Relaxed point defects in MgIn2Se4 (I-4)

Each is one defect in a periodic cell, named by the atoms that it adds and removes. Nearby atoms may have rearranged, and its site needn't be the most stable one. Unless it was free, the lattice is the bulk crystal's, which may come from another functional.

Se in place of one Mg atom (In16Mg7Se33, charge -1, atomic moments summing to 0.6 μB), relaxed in r2SCAN:
56
Lattice="-11.7745 0 0 0 -11.7745 0 -5.8872 -5.8872 11.6512" pbc="T T T"
In -2.869 -8.858 0.017
Mg -0.029 -5.874 0.01
In -8.886 -8.823 0.078
Se -10.232 -10.405 1.519
Se -7.435 -7.204 1.539
Se -4.314 -4.525 1.473
Se -10.288 -4.41 1.511
Se -7.472 -1.356 1.492
Se -4.358 -10.38 1.55
Se -1.563 -7.23 1.577
Se -1.953 -1.346 1.936
In -5.883 -2.961 2.815
In -11.685 -8.818 2.86
In -5.911 -8.797 2.912
In -11.854 -2.878 2.934
Se -7.461 -4.463 4.25
Se -4.34 -13.179 4.254
Se -10.22 -13.122 4.261
Se -7.47 -10.378 4.28
Se -13.321 -10.286 4.305
Se -4.325 -7.254 4.293
Se -10.153 -7.248 4.293
Se -13.329 -4.529 4.323
Mg -8.836 -14.685 5.789
In -5.896 -11.782 5.812
In -11.786 -11.731 5.811
Mg -8.819 -8.821 5.84
In -11.707 -5.874 5.84
In -5.902 -5.848 5.811
Mg -2.942 -2.941 5.804
Mg -14.701 -8.77 5.856
Se -13.158 -13.338 7.342
Se -4.498 -10.211 7.332
Se -7.269 -13.381 7.362
Se -10.375 -10.203 7.376
Se -13.113 -7.422 7.376
Se -7.268 -7.423 7.368
Se -10.349 -4.268 7.37
Se -4.518 -4.263 7.352
In -14.718 -11.773 8.73
In -8.847 -11.826 8.735
In -14.691 -5.816 8.71
In -8.768 -5.806 8.779
Se -16.178 -7.667 9.739
Se -13.172 -16.039 10.122
Se -10.382 -13.406 10.11
Se -16.291 -13.292 10.126
Se -13.11 -10.262 10.101
Se -7.301 -10.26 10.098
Se -10.396 -7.379 10.092
Se -7.154 -16.207 10.253
Se -6.275 -7.031 11.529
Mg -11.792 -17.617 11.631
Mg -11.739 -11.817 11.629
In -14.721 -8.808 11.562
In -8.781 -8.726 11.623

Mg in place of one Se atom (In16Mg9Se31, charge +2), relaxed in r2SCAN:
56
Lattice="-11.7745 0 0 0 -11.7745 0 -5.8872 -5.8872 11.6512" pbc="T T T"
In -2.905 -8.779 0.004
In -9.25 -8.839 0.385
Se -7.356 -1.444 1.411
Se -4.31 -10.372 1.548
Se -4.378 -4.554 1.511
Se -10.231 -4.53 1.534
Se -1.659 -1.332 1.519
Se -1.475 -7.281 1.557
Se -7.511 -7.196 1.556
In -11.373 -8.83 2.595
In -5.818 -8.673 2.789
In -11.895 -3.003 2.78
Mg -8.753 -11.776 2.957
In -5.844 -3.022 2.992
Se -13.126 -10.248 4.068
Se -4.309 -13.119 4.229
Se -13.414 -4.482 4.235
Se -10.327 -13.227 4.319
Se -10.136 -7.175 4.255
Se -4.298 -7.206 4.272
Se -7.505 -4.486 4.298
Se -7.371 -10.205 4.378
Mg -14.604 -8.794 5.695
Mg -2.944 -14.683 5.813
In -11.882 -11.634 5.833
In -11.809 -5.874 5.753
In -5.891 -5.869 5.837
Mg -8.822 -14.742 5.897
In -5.811 -11.808 5.88
Mg -8.913 -8.688 5.901
Se -13.137 -13.328 7.344
Se -4.392 -10.182 7.284
Se -7.292 -13.304 7.374
Se -10.428 -10.146 7.37
Se -13.166 -7.401 7.36
Se -7.274 -7.415 7.42
Se -10.516 -4.248 7.354
Se -4.534 -4.244 7.353
In -8.875 -11.73 8.735
In -14.727 -5.799 8.711
In -8.915 -5.811 8.661
In -14.737 -11.823 8.76
Se -7.275 -16.055 10.032
Se -16.269 -7.501 9.993
Se -10.401 -13.34 10.094
Se -13.144 -10.209 10.05
Se -7.328 -10.125 10.082
Se -10.485 -7.352 10.067
Se -16.363 -13.311 10.151
Se -13.48 -16.014 10.384
Mg -6.284 -6.255 11.223
Mg -11.759 -17.484 11.571
Mg -11.843 -11.811 11.597
Mg -5.976 -11.72 11.596
In -14.789 -8.923 11.556
In -8.982 -8.817 11.61

Mg in place of one Se atom (In16Mg9Se31, charge +4), relaxed in r2SCAN:
56
Lattice="-11.7745 0 0 0 -11.7745 0 -5.8872 -5.8872 11.6512" pbc="T T T"
Se -1.627 -7.159 1.393
Se -7.316 -1.492 1.405
Se -7.502 -7.193 1.531
Se -1.644 -1.347 1.519
Se -4.273 -10.399 1.578
Se -4.295 -4.566 1.6
Se -10.183 -4.549 1.562
In -5.792 -8.711 2.793
In -11.902 -3.034 2.762
In -5.817 -3.046 3.013
Mg -8.555 -12.043 3.191
In -12.265 -8.338 3.306
Se -4.332 -13.095 4.244
Se -13.445 -10.382 4.23
Se -10.235 -7.16 4.262
Se -4.319 -7.203 4.274
Se -13.419 -4.496 4.254
Se -7.518 -4.517 4.273
Se -10.386 -13.262 4.371
Se -7.391 -10.183 4.382
Mg -2.971 -14.674 5.805
Mg -3.051 -8.801 5.848
In -5.916 -5.856 5.846
In -5.842 -11.807 5.902
In -11.861 -11.625 5.897
Mg -8.951 -8.698 5.914
In -11.822 -5.757 5.867
Mg -8.82 -2.997 5.89
Se -13.183 -13.3 7.349
Se -13.146 -7.47 7.316
Se -7.301 -13.332 7.376
Se -10.438 -10.13 7.409
Se -4.617 -10.108 7.399
Se -7.297 -7.422 7.4
Se -10.477 -4.201 7.414
Se -4.542 -4.249 7.362
In -14.744 -11.668 8.635
In -14.743 -5.878 8.602
In -8.862 -11.745 8.738
In -8.914 -5.831 8.677
Se -13.076 -16.219 10.031
Se -7.271 -16.054 10.021
Se -16.282 -13.334 9.99
Se -16.234 -7.489 10
Se -10.463 -13.304 10.089
Se -13.134 -10.198 10.059
Se -7.275 -10.189 10.095
Se -10.429 -7.449 10.06
In -14.254 -14.32 11.144
Mg -6.357 -6.336 11.142
Mg -11.637 -17.626 11.626
In -8.878 -14.73 11.575
Mg -17.604 -11.748 11.58
Mg -11.745 -11.69 11.647
In -14.788 -8.927 11.561
In -8.921 -8.88 11.629

Mg in place of one Se atom (In16Mg9Se31, charge +3, atomic moments summing to 0.4 μB), relaxed in r2SCAN:
56
Lattice="-11.7745 0 0 0 -11.7745 0 -5.8872 -5.8872 11.6512" pbc="T T T"
In -8.923 -8.674 0.023
Se -7.321 -1.477 1.404
Se -1.561 -7.21 1.464
Se -4.338 -4.572 1.54
Se -10.217 -4.541 1.533
Se -1.653 -1.342 1.518
Se -4.296 -10.377 1.55
Se -7.505 -7.165 1.588
In -5.806 -8.697 2.799
In -11.905 -3.026 2.769
In -11.752 -8.638 2.903
In -5.811 -3.041 3.006
Mg -8.641 -11.95 3.094
Se -13.299 -10.325 4.149
Se -4.303 -13.109 4.236
Se -13.419 -4.502 4.238
Se -10.145 -7.151 4.266
Se -4.316 -7.201 4.276
Se -7.505 -4.484 4.3
Se -10.366 -13.264 4.358
Se -7.371 -10.209 4.383
Mg -2.946 -14.684 5.807
Mg -2.922 -8.782 5.767
In -5.905 -5.861 5.848
In -11.821 -5.835 5.798
Mg -8.831 -14.763 5.918
In -5.811 -11.816 5.893
In -11.878 -11.636 5.865
Mg -8.914 -8.701 5.904
Se -13.15 -13.326 7.35
Se -4.483 -10.149 7.333
Se -7.299 -13.312 7.376
Se -10.435 -10.134 7.374
Se -13.147 -7.438 7.352
Se -7.281 -7.421 7.412
Se -10.515 -4.246 7.391
Se -4.531 -4.245 7.356
In -14.726 -11.761 8.704
In -8.868 -11.723 8.728
In -14.713 -5.822 8.656
In -8.922 -5.838 8.672
Se -7.283 -16.062 10.024
Se -16.371 -13.297 10.046
Se -16.237 -7.469 10.007
Se -10.431 -13.319 10.067
Se -13.137 -10.209 10.057
Se -7.31 -10.124 10.066
Se -10.474 -7.399 10.067
Se -13.281 -16.05 10.205
Mg -6.287 -6.261 11.218
Mg -11.714 -17.537 11.585
In -8.846 -14.691 11.596
Mg -11.805 -11.776 11.611
Mg -5.929 -11.702 11.564
In -14.786 -8.923 11.555
In -8.959 -8.84 11.615

In in place of one Se atom (In17Mg8Se31, charge +1), relaxed in r2SCAN:
56
Lattice="-11.7745 0 0 0 -11.7745 0 -5.8872 -5.8872 11.6512" pbc="T T T"
In -2.902 -8.782 0.018
In -3.027 -2.938 0.007
In -9.344 -8.637 0.395
Se -7.29 -1.563 1.44
Se -4.31 -10.384 1.548
Se -1.597 -7.137 1.534
Se -10.236 -4.572 1.529
Se -4.305 -4.619 1.517
Se -7.461 -7.162 1.551
Se -1.612 -1.408 1.629
In -9.423 -11.67 2.233
In -11.391 -8.581 2.542
In -5.891 -8.76 2.812
In -11.842 -3.072 2.907
In -5.806 -3.101 2.989
Se -13.02 -10.185 4.021
Se -4.299 -13.177 4.236
Se -7.527 -10.353 4.192
Se -4.326 -7.269 4.248
Se -10.107 -7.12 4.339
Se -13.38 -4.558 4.343
Se -7.465 -4.533 4.337
Se -10.26 -13.341 4.409
Mg -14.563 -8.8 5.655
Mg -14.717 -14.71 5.842
In -5.895 -11.802 5.752
In -11.813 -11.672 5.765
Mg -8.852 -8.764 5.837
In -11.756 -5.886 5.902
In -5.864 -5.929 5.858
Mg -8.762 -3.028 5.966
Se -4.421 -10.179 7.157
Se -13.137 -13.3 7.311
Se -10.406 -10.161 7.339
Se -7.245 -13.298 7.383
Se -7.235 -7.496 7.417
Se -13.193 -7.429 7.422
Se -4.533 -4.284 7.378
Se -10.402 -4.307 7.492
In -14.759 -11.773 8.674
In -8.859 -11.735 8.717
In -8.787 -5.898 8.779
In -14.765 -5.835 8.789
Se -13.137 -10.248 10.03
Se -7.323 -10.101 10.042
Se -10.378 -13.369 10.056
Se -16.395 -13.235 10.053
Se -16.304 -7.536 10.079
Se -10.444 -7.382 10.13
Se -7.178 -16.144 10.213
Se -13.583 -16.054 10.519
Mg -11.787 -17.539 11.626
Mg -11.789 -11.829 11.574
Mg -5.994 -11.68 11.562
In -14.735 -8.956 11.583
Mg -5.98 -6.139 11.616

In in place of one Se atom (In17Mg8Se31, charge +3), loosely relaxed in r2SCAN:
56
Lattice="-11.7745 0 0 0 -11.7745 0 -5.8872 -5.8872 11.6512" pbc="T T T"
Mg -5.887 -5.826 0.01
Se -1.527 -7.274 1.471
Se -7.453 -1.362 1.469
Se -4.305 -10.426 1.57
Se -7.483 -7.215 1.587
Se -10.177 -4.521 1.556
Se -4.364 -4.477 1.579
Se -1.602 -1.339 1.558
In -9.343 -11.209 2.404
In -11.816 -2.978 2.838
In -5.823 -8.786 2.868
In -5.909 -2.943 2.985
In -12.015 -8.596 3.212
Se -13.372 -4.491 4.241
Se -10.25 -13.159 4.287
Se -4.337 -13.103 4.252
Se -13.392 -10.45 4.264
Se -7.46 -10.288 4.319
Se -10.169 -7.22 4.283
Se -4.306 -7.243 4.269
Se -7.513 -4.506 4.267
Mg -2.958 -14.694 5.784
Mg -2.996 -8.83 5.831
In -5.907 -5.874 5.809
In -11.804 -5.817 5.83
Mg -8.794 -14.724 5.858
In -5.904 -11.832 5.863
In -11.804 -11.739 5.898
Mg -8.875 -8.767 5.915
Se -13.142 -7.476 7.328
Se -4.536 -4.265 7.332
Se -13.17 -13.365 7.37
Se -7.288 -13.352 7.418
Se -10.423 -10.17 7.403
Se -4.573 -10.174 7.362
Se -7.255 -7.442 7.392
Se -10.434 -4.25 7.37
In -14.747 -5.882 8.606
In -14.739 -11.744 8.67
In -8.863 -5.858 8.689
In -8.855 -11.756 8.767
Se -13.107 -16.187 10.048
Se -16.271 -7.45 10.034
Se -7.268 -16.052 10.054
Se -16.303 -13.364 10.06
Se -10.444 -13.312 10.128
Se -13.155 -10.216 10.068
Se -7.263 -10.206 10.125
Se -10.405 -7.444 10.066
In -14.404 -14.462 11.355
Mg -6.17 -6.13 11.367
In -8.875 -14.736 11.622
Mg -17.615 -11.752 11.629
In -14.758 -8.873 11.578
In -8.873 -8.837 11.64
Mg -11.697 -5.887 11.627

In in place of one Se atom (In17Mg8Se31, charge +5), loosely relaxed in r2SCAN:
56
Lattice="-11.7745 0 0 0 -11.7745 0 -5.8872 -5.8872 11.6512" pbc="T T T"
Mg -5.859 -5.808 0.008
Se -1.652 -7.155 1.377
Se -7.286 -1.541 1.397
Se -7.515 -7.204 1.536
Se -4.249 -10.422 1.565
Se -10.17 -4.587 1.56
Se -4.262 -4.583 1.597
Se -1.641 -1.35 1.551
In -5.76 -8.705 2.723
In -11.927 -3.102 2.713
In -5.736 -3.102 3.072
In -8.491 -12.156 3.274
In -12.287 -8.33 3.286
Se -13.449 -10.387 4.219
Se -10.247 -7.164 4.238
Se -4.303 -13.092 4.258
Se -4.333 -7.238 4.273
Se -13.403 -4.51 4.277
Se -7.506 -4.525 4.269
Se -10.396 -13.319 4.429
Se -7.351 -10.212 4.409
Mg -2.945 -14.685 5.824
In -11.893 -11.565 5.934
Mg -3.051 -8.817 5.853
Mg -8.999 -8.687 5.906
In -5.918 -5.887 5.85
In -11.808 -5.785 5.885
In -5.781 -11.874 5.983
Mg -8.759 -3.074 5.968
Se -13.152 -7.487 7.325
Se -4.549 -4.261 7.347
Se -13.151 -13.307 7.357
Se -7.297 -13.348 7.423
Se -10.436 -10.117 7.432
Se -4.607 -10.112 7.427
Se -7.295 -7.471 7.378
Se -10.468 -4.238 7.441
In -14.72 -11.682 8.648
In -14.749 -5.885 8.593
In -8.901 -5.89 8.688
In -8.866 -11.739 8.763
Se -13.079 -16.214 10.007
Se -7.276 -16.074 10.009
Se -16.275 -13.346 9.978
Se -16.268 -7.466 10.005
Se -10.477 -13.304 10.083
Se -13.125 -10.186 10.067
Se -7.262 -10.183 10.093
Se -10.443 -7.476 10.076
In -14.263 -14.336 11.149
Mg -6.315 -6.27 11.227
In -8.877 -14.732 11.547
In -14.854 -8.966 11.512
Mg -11.623 -17.586 11.593
Mg -17.612 -11.775 11.564
In -8.898 -8.874 11.627

In in place of one Se atom (In17Mg8Se31, charge -1), relaxed in r2SCAN:
56
Lattice="-11.7745 0 0 0 -11.7745 0 -5.8872 -5.8872 11.6512" pbc="T T T"
Mg -0.029 -5.946 0.041
In -8.894 -2.923 0.007
Mg -11.595 -11.302 0.185
Se -7.544 -7.383 1.37
Se -4.32 -10.379 1.51
Se -4.251 -4.573 1.489
Se -7.318 -1.427 1.513
Se -1.454 -1.274 1.486
Se -1.648 -7.212 1.583
Se -10.225 -4.507 1.577
In -9.332 -11.185 2.441
In -11.862 -9.276 2.54
In -5.881 -8.715 2.773
In -5.794 -3.048 2.914
In -11.828 -2.939 2.891
Se -10.371 -7.487 4.122
Se -4.298 -13.194 4.289
Se -4.323 -7.24 4.253
Se -13.374 -4.475 4.303
Se -7.459 -4.538 4.253
Se -10.303 -13.243 4.445
Se -13.538 -10.461 4.365
Se -7.366 -10.26 4.357
In -11.762 -5.997 5.707
Mg -3.01 -8.826 5.821
Mg -8.924 -8.731 5.803
In -5.89 -5.907 5.83
Mg -14.697 -14.703 5.897
In -5.828 -11.8 5.86
In -11.92 -11.701 5.892
Mg -8.771 -3.01 5.851
Se -13.165 -7.508 7.325
Se -10.372 -4.401 7.276
Se -7.265 -13.351 7.364
Se -10.387 -10.18 7.356
Se -4.567 -10.141 7.403
Se -7.291 -7.472 7.369
Se -4.498 -4.343 7.377
Se -13.188 -13.321 7.47
In -8.818 -11.741 8.729
In -14.623 -5.88 8.726
In -14.777 -11.719 8.802
In -8.806 -5.866 8.764
Se -13.025 -16.07 9.957
Se -10.439 -13.291 10.036
Se -7.272 -16.024 10.113
Se -16.291 -13.274 10.129
Se -7.214 -10.217 10.109
Se -13.162 -10.133 10.126
Se -10.367 -7.449 10.116
Se -16.279 -7.19 10.293
Mg -11.744 -17.589 11.559
In -15.009 -15.173 11.617
In -8.855 -14.61 11.632
Mg -11.84 -11.795 11.632
In -8.753 -8.794 11.645

In in place of one Se atom (In17Mg8Se31, charge +2, atomic moments summing to 0.6 μB), relaxed in r2SCAN:
56
Lattice="-11.7745 0 0 0 -11.7745 0 -5.8872 -5.8872 11.6512" pbc="T T T"
In -2.935 -8.807 0.004
In -9.127 -8.744 0.252
Se -1.514 -7.257 1.534
Se -4.364 -4.572 1.536
Se -10.211 -4.548 1.538
Se -7.365 -1.452 1.456
Se -4.304 -10.404 1.56
Se -7.486 -7.211 1.607
Se -1.629 -1.379 1.573
In -9.228 -11.394 2.485
In -11.482 -8.75 2.701
In -5.828 -8.755 2.849
In -11.835 -3.02 2.847
In -5.854 -3.027 2.995
Se -13.143 -10.29 4.103
Se -4.3 -13.15 4.241
Se -10.264 -13.245 4.341
Se -7.419 -10.298 4.339
Se -10.102 -7.197 4.292
Se -4.292 -7.244 4.272
Se -13.376 -4.526 4.264
Se -7.488 -4.518 4.31
Mg -14.619 -8.823 5.724
In -11.835 -11.694 5.835
In -11.781 -5.895 5.805
In -5.878 -5.9 5.841
Mg -14.704 -2.939 5.81
In -5.845 -11.846 5.853
Mg -8.861 -8.752 5.908
Mg -8.782 -2.989 5.914
Se -4.432 -10.201 7.273
Se -13.138 -13.348 7.35
Se -7.271 -13.335 7.412
Se -10.414 -10.175 7.375
Se -7.243 -7.453 7.428
Se -13.157 -7.442 7.378
Se -10.461 -4.286 7.389
Se -4.522 -4.27 7.352
In -14.732 -11.806 8.727
In -8.863 -11.751 8.749
In -8.866 -5.861 8.704
In -14.725 -5.83 8.706
Se -16.26 -7.491 10.042
Se -7.251 -16.082 10.087
Se -10.411 -13.356 10.095
Se -16.378 -13.309 10.099
Se -13.139 -10.234 10.064
Se -7.307 -10.146 10.085
Se -10.449 -7.397 10.094
Se -13.413 -16.051 10.348
Mg -6.211 -6.221 11.349
Mg -11.751 -17.559 11.605
Mg -11.82 -11.816 11.618
Mg -5.947 -11.72 11.602
In -14.75 -8.916 11.584
In -8.936 -8.845 11.641

In in place of one Se atom (In17Mg8Se31, charge +4, atomic moments summing to 0.5 μB), loosely relaxed in r2SCAN:
56
Lattice="-11.7745 0 0 0 -11.7745 0 -5.8872 -5.8872 11.6512" pbc="T T T"
Mg -5.847 -5.817 0.012
Se -1.63 -7.18 1.406
Se -7.323 -1.502 1.427
Se -4.272 -10.43 1.571
Se -7.477 -7.21 1.563
Se -10.174 -4.567 1.565
Se -4.302 -4.54 1.604
Se -1.622 -1.367 1.565
In -8.974 -11.651 2.736
In -5.78 -8.752 2.814
In -11.874 -3.059 2.798
In -5.819 -3.039 3.054
In -12.257 -8.376 3.303
Se -4.309 -13.11 4.264
Se -13.441 -10.408 4.251
Se -10.237 -7.191 4.266
Se -4.296 -7.247 4.286
Se -7.499 -4.551 4.277
Se -13.394 -4.523 4.28
Se -10.326 -13.271 4.373
Se -7.392 -10.246 4.372
Mg -2.955 -14.701 5.818
In -5.897 -5.897 5.844
In -5.858 -11.866 5.906
In -11.85 -11.665 5.9
Mg -3.037 -8.834 5.883
Mg -8.936 -8.728 5.899
In -11.798 -5.786 5.895
Mg -8.745 -3.011 5.9
Se -13.143 -7.482 7.348
Se -7.276 -13.363 7.434
Se -13.164 -13.338 7.362
Se -10.426 -10.156 7.4
Se -4.619 -10.156 7.404
Se -7.273 -7.469 7.39
Se -4.539 -4.277 7.361
Se -10.423 -4.227 7.413
In -14.738 -11.714 8.645
In -14.744 -5.889 8.627
In -8.868 -5.873 8.687
In -8.858 -11.757 8.753
Se -13.067 -16.22 10.037
Se -7.257 -16.075 10.045
Se -16.271 -13.368 10.021
Se -16.253 -7.481 10.037
Se -10.461 -13.316 10.098
Se -13.134 -10.225 10.061
Se -7.261 -10.209 10.106
Se -10.403 -7.472 10.064
In -14.262 -14.358 11.208
Mg -6.27 -6.254 11.279
In -8.88 -14.745 11.58
Mg -17.602 -11.772 11.594
In -14.782 -8.943 11.558
In -8.882 -8.877 11.637
Mg -11.638 -5.877 11.615

In in place of one Mg atom (In33Mg15Se64, charge +1), relaxed in r2SCAN:
112
Lattice="0 -11.7745 -11.6512 -11.7745 0 -11.6512 11.7745 0 -11.6512" pbc="T T T"
Se -1.582 -10.401 -30.662
Mg -2.947 -8.829 -29.115
Mg 2.946 -8.83 -29.11
Se -4.511 -10.199 -27.579
Se 1.378 -10.189 -27.57
Se -1.369 -7.469 -27.58
Se -1.362 -10.217 -24.852
Se 4.522 -10.211 -24.858
Se -1.352 -4.333 -24.857
Se -7.257 -10.233 -24.844
Se -4.517 -7.438 -24.843
Se 1.371 -7.444 -24.845
Mg 5.87 -11.765 -23.298
In -2.934 -8.83 -23.31
In 2.946 -8.837 -23.307
In 8.787 -8.8 -23.268
Mg -5.885 -5.884 -23.296
Mg -0.008 -5.905 -23.298
Mg 5.886 -5.887 -23.297
In 2.993 -2.971 -23.269
Se -4.318 -10.406 -21.761
Se 1.57 -10.413 -21.756
Se 7.453 -10.419 -21.751
Se 4.324 -7.253 -21.757
Se 1.556 -4.52 -21.762
Se -10.192 -10.387 -21.741
Se -7.459 -7.245 -21.745
Se -1.574 -7.248 -21.747
Se -4.31 -4.521 -21.749
Se -1.582 -1.381 -21.735
In -5.874 -8.828 -20.398
In 0.001 -8.834 -20.406
In 5.879 -8.83 -20.387
In 11.741 -8.805 -20.341
In 0.035 -2.969 -20.342
Se -7.462 -10.371 -19.021
Se -1.581 -10.384 -19.032
Se 4.305 -10.392 -19.022
Se -10.186 -7.274 -19.022
Se -4.309 -7.265 -19.029
Se 1.571 -7.276 -19.024
Se 7.464 -7.28 -19.023
Se -7.463 -4.506 -19.026
Se -1.587 -4.498 -19.02
Se 4.312 -4.494 -19.019
Se -4.31 -1.401 -19.024
Se 1.584 -1.372 -19.015
In 0.004 -11.773 -17.513
In 5.892 -11.77 -17.488
Mg -2.945 -8.826 -17.488
Mg 2.943 -8.827 -17.478
In -5.885 -5.885 -17.484
In 0.006 -5.886 -17.478
In 5.89 -5.886 -17.481
Mg -2.946 -2.943 -17.459
Mg 2.947 -2.944 -17.465
In 0.002 0 -17.454
Se -4.512 -10.179 -15.933
Se 1.36 -10.188 -15.935
Se -7.253 -7.466 -15.93
Se -1.39 -7.463 -15.934
Se 4.507 -7.465 -15.933
Se -10.382 -4.307 -15.929
Se -4.519 -4.304 -15.927
Se 1.371 -4.301 -15.925
Se 7.269 -4.305 -15.929
Se -7.261 -1.59 -15.936
Se -1.377 -1.583 -15.922
Se 4.513 -1.572 -15.932
In 2.972 -11.741 -14.629
In -8.827 -5.901 -14.572
In -2.947 -5.874 -14.572
In 2.945 -5.88 -14.578
In 8.831 -5.894 -14.578
In -2.941 0 -14.565
In 2.942 -0.002 -14.564
Se -1.39 -10.199 -13.215
Se -4.524 -7.446 -13.204
Se 1.355 -7.439 -13.201
Se -7.25 -4.327 -13.208
Se -1.371 -4.33 -13.196
Se 4.518 -4.335 -13.195
Se -10.381 -1.574 -13.216
Se -4.521 -1.562 -13.204
Se 1.363 -1.556 -13.197
Se 7.261 -1.537 -13.19
In 2.975 -8.782 -11.694
In 8.808 -2.985 -11.696
In -2.942 -2.934 -11.655
In 2.939 -2.942 -11.659
Mg 0.007 -5.868 -11.646
Mg -5.87 -0.008 -11.647
Mg -0.001 0.001 -11.647
Se -1.554 -7.251 -10.106
Se -4.323 -4.519 -10.11
Se 1.576 -4.523 -10.099
Se -7.45 -1.352 -10.095
Se -1.568 -1.358 -10.101
Se 4.319 -1.365 -10.106
In 0 -2.942 -8.754
In -5.878 -2.945 -8.736
In 5.877 -2.946 -8.748
Se -1.569 -4.498 -7.369
Se -4.303 -1.382 -7.374
Se 1.583 -1.39 -7.384
In -0.001 -5.884 -5.826
Mg -2.942 -2.945 -5.826
Mg 2.945 -2.946 -5.836
In -5.886 -0.002 -5.837
Se -1.357 -1.581 -4.288
In -2.968 -0.03 -2.978
In 0.002 0.001 -0.001

Mg in place of one In atom (In31Mg17Se64, charge -1), relaxed in r2SCAN:
112
Lattice="0 -11.7745 -11.6512 -11.7745 0 -11.6512 11.7745 0 -11.6512" pbc="T T T"
In -0.04 -8.865 -31.988
Se -1.562 -10.402 -30.634
In -5.86 -11.766 -29.131
Mg -2.928 -8.87 -29.146
Mg 2.905 -8.842 -29.101
In 0.01 -5.911 -29.136
Se -4.514 -10.185 -27.566
Se 1.367 -10.208 -27.62
Se -1.394 -7.464 -27.588
In 2.915 -11.732 -26.276
In 2.939 -5.896 -26.221
Se -1.382 -10.23 -24.862
Se -7.26 -10.216 -24.847
Se 4.521 -10.23 -24.847
Se -4.52 -7.439 -24.842
Se 1.358 -7.433 -24.838
Se -1.376 -4.337 -24.845
Mg -5.883 -11.771 -23.305
In -8.839 -8.837 -23.296
In -2.936 -8.842 -23.322
In 2.948 -8.832 -23.325
In 8.837 -8.83 -23.289
Mg -5.889 -5.887 -23.299
Mg -0.006 -5.883 -23.291
Mg 5.887 -5.888 -23.296
In -2.932 -2.936 -23.296
In 2.944 -2.944 -23.29
Mg 0 -0.001 -23.273
Se -4.324 -10.402 -21.762
Se 1.561 -10.407 -21.772
Se 7.446 -10.42 -21.764
Se -1.571 -7.258 -21.758
Se 4.326 -7.261 -21.757
Se -7.452 -7.25 -21.759
Se -4.323 -4.523 -21.764
Se 1.553 -4.518 -21.76
Se -10.216 -10.394 -21.747
Se -1.557 -1.38 -21.743
In -5.891 -8.83 -20.396
In 0.003 -8.83 -20.404
In 5.898 -8.836 -20.396
In 0.041 -2.913 -20.336
Se -7.461 -10.365 -19.014
Se -1.572 -10.379 -19.017
Se 4.318 -10.389 -19.018
Se -10.186 -7.268 -19.039
Se -4.311 -7.278 -19.023
Se 1.568 -7.283 -19.01
Se 7.457 -7.283 -19.009
Se -7.464 -4.498 -19.02
Se -1.587 -4.508 -19.037
Se 4.317 -4.49 -19.007
Se -4.314 -1.411 -19.018
Se 1.56 -1.37 -18.984
Mg -2.941 -8.824 -17.471
Mg 2.951 -8.834 -17.473
In -5.886 -5.887 -17.48
In -0.005 -5.862 -17.485
In 5.888 -5.885 -17.484
Mg -8.834 -2.95 -17.471
Mg -2.906 -2.933 -17.452
Mg 2.926 -2.902 -17.496
Mg 8.822 -2.94 -17.473
Mg -0.002 0 -17.476
In 5.866 -0.007 -17.48
Se -1.365 -1.571 -15.969
Se -4.504 -10.203 -15.942
Se 1.384 -10.199 -15.932
Se -7.271 -7.457 -15.943
Se -1.373 -7.46 -15.935
Se 4.51 -7.466 -15.932
Se -10.4 -4.312 -15.931
Se -4.502 -4.315 -15.941
Se 1.394 -4.307 -15.934
Se 7.264 -4.305 -15.928
Se -7.269 -1.57 -15.946
Se 4.513 -1.585 -15.92
In -2.938 -5.881 -14.57
In 2.945 -5.884 -14.576
In 8.829 -5.892 -14.575
In -8.828 -0.004 -14.565
In -2.914 -0.045 -14.628
Se -1.369 -10.228 -13.184
Se -4.508 -7.439 -13.189
Se 1.376 -7.438 -13.192
Se -7.264 -4.337 -13.193
Se -1.357 -4.344 -13.188
Se 4.52 -4.335 -13.195
Se 7.26 -1.559 -13.193
Se -10.404 -1.548 -13.181
Se -4.518 -1.544 -13.193
Se 1.38 -1.546 -13.208
In -2.943 -2.941 -11.673
In 2.94 -2.931 -11.672
Mg 0.001 0 -11.672
Mg 5.883 -0.003 -11.653
Mg 0.005 -5.893 -11.638
Se -1.551 -7.255 -10.104
Se -4.324 -4.512 -10.11
Se 1.573 -4.514 -10.11
Se -7.445 -1.352 -10.11
Se -1.558 -1.365 -10.118
Se 4.324 -1.371 -10.107
In -0.002 -2.947 -8.752
In -5.897 -2.94 -8.745
In 5.89 -2.947 -8.745
Se -1.567 -4.492 -7.355
Se -4.317 -1.385 -7.371
Se 1.572 -1.396 -7.369
In 0.002 0.001 -5.831
Se -1.383 -1.574 -4.285
In -2.946 0.001 -2.914
